Relaxed crystal structures

MgFeGa (I4/mmm), relaxed in r2SCAN:
{"group": "I4/mmm", "cell": {"a": 3.046, "c": 21.942}, "sites": [["Mg", "4e", 0, 0, 0.1439], ["Fe", "4e", 0, 0, 0.2734], ["Ga", "4e", 0, 0, 0.443]]}

MgFeGa (P4/nmm), relaxed in r2SCAN:
{"group": "P4/nmm", "origin": 2, "cell": {"a": 3.063, "c": 10.233}, "sites": [["Fe", "2c", 0.25, 0.25, 0.0617], ["Ga", "2c", 0.25, 0.25, 0.8066], ["Mg", "2c", 0.25, 0.25, 0.3835]]}

MgFeGa (Cmcm), relaxed in r2SCAN:
{"group": "Cmcm", "cell": {"a": 5.097, "b": 8.724, "c": 8.336}, "sites": [["Mg", "8f", 0, 0.3385, 0.0669], ["Ga", "4a", 0, 0, 0], ["Ga", "4c", 0, 0.8177, 0.25], ["Fe", "8g", 0.2458, 0.0783, 0.25]]}

MgFeGa (Cmcm), relaxed in r2SCAN:
{"group": "Cmcm", "cell": {"a": 5.221, "b": 8.63, "c": 8.243}, "sites": [["Mg", "8f", 0, 0.3272, 0.0572], ["Fe", "4a", 0, 0, 0], ["Fe", "4c", 0, 0.8351, 0.25], ["Ga", "8g", 0.2542, 0.0824, 0.25]]}

MgFeGa (Pmma), relaxed in r2SCAN:
{"group": "Pmma", "cell": {"a": 8.226, "b": 5.164, "c": 8.763}, "sites": [["Ga", "2a", 0, 0, 0], ["Fe", "2e", 0.25, 0, 0.8407], ["Fe", "4k", 0.25, 0.2451, 0.0778], ["Fe", "2d", 0, 0.5, 0.5], ["Ga", "2f", 0.25, 0.5, 0.3209], ["Ga", "4k", 0.25, 0.2509, 0.5952], ["Mg", "4i", 0.0608, 0, 0.3296], ["Mg", "4j", 0.0639, 0.5, 0.8413]]}

MgFeGa (Pnma), relaxed in r2SCAN:
{"group": "Pbnm", "cell": {"a": 5.119, "b": 8.663, "c": 8.349}, "sites": [["Ga", "4a", 0, 0, 0], ["Ga", "4c", 0.27, 0.0889, 0.25], ["Fe", "4c", 0.7527, 0.088, 0.25], ["Fe", "4c", 0.9903, 0.8372, 0.25], ["Mg", "8d", 0.991, 0.3316, 0.0656]]}

MgFeGa (Cmcm), relaxed in r2SCAN:
{"group": "Cmcm", "cell": {"a": 15.107, "b": 8.72, "c": 8.391}, "sites": [["Mg", "8f", 0, 0.3347, 0.0751], ["Mg", "16h", 0.3363, 0.3303, 0.0603], ["Ga", "4a", 0, 0, 0], ["Ga", "8e", 0.3419, 0, 0], ["Ga", "4c", 0, 0.8212, 0.25], ["Ga", "8g", 0.2458, 0.0849, 0.25], ["Fe", "8g", 0.3342, 0.8339, 0.25], ["Fe", "8g", 0.0815, 0.0865, 0.25], ["Fe", "8g", 0.4191, 0.0786, 0.25]]}

MgFeGa (P4122), relaxed in r2SCAN:
{"group": "P4_122", "cell": {"a": 5.11, "c": 7.072}, "sites": [["Fe", "4a", 0, 0.2354, 0], ["Ga", "4b", 0.5, 0.2273, 0], ["Mg", "4c", 0.243, 0.243, 0.375]]}

MgFeGa (Pbcm), relaxed in r2SCAN:
{"group": "Pbcm", "cell": {"a": 5.108, "b": 8.673, "c": 8.294}, "sites": [["Ga", "4c", 0.7267, 0.25, 0], ["Ga", "4d", 0.012, 0.3366, 0.25], ["Fe", "4d", 0.4953, 0.3373, 0.25], ["Fe", "4d", 0.7431, 0.0852, 0.25], ["Mg", "8e", 0.7398, 0.5788, 0.0669]]}

MgFeGa (C2/m), relaxed in r2SCAN:
{"group": "C2/m", "cell": {"a": 8.682, "b": 15.111, "c": 5.124, "beta": 124.59}, "sites": [["Fe", "4g", 0, 0.1662, 0], ["Fe", "8j", 0.25, 0.082, 0.0093], ["Ga", "2b", 0, 0.5, 0], ["Ga", "4e", 0.25, 0.25, 0], ["Ga", "2d", 0, 0.5, 0.5], ["Ga", "4h", 0, 0.1523, 0.5], ["Mg", "4i", 0.1176, 0, 0.3522], ["Mg", "8j", 0.1294, 0.3352, 0.381]]}

MgFeGa (C2/c), relaxed in r2SCAN:
{"group": "C2/c", "cell": {"a": 15.111, "b": 8.717, "c": 9.808, "beta": 121.27}, "sites": [["Mg", "8f", 0.9422, 0.0821, 0.0742], ["Mg", "8f", 0.2679, 0.0808, 0.0634], ["Mg", "8f", 0.6039, 0.089, 0.0601], ["Ga", "4d", 0.25, 0.25, 0.5], ["Ga", "8f", 0.9237, 0.7663, -0.0005], ["Ga", "4e", 0, 0.5771, 0.25], ["Ga", "8f", 0.248, 0.8385, 0.2572], ["Fe", "8f", 0.335, 0.5831, 0.2434], ["Fe", "8f", 0.0842, 0.8374, 0.2566], ["Fe", "8f", 0.4174, 0.8296, 0.2504]]}
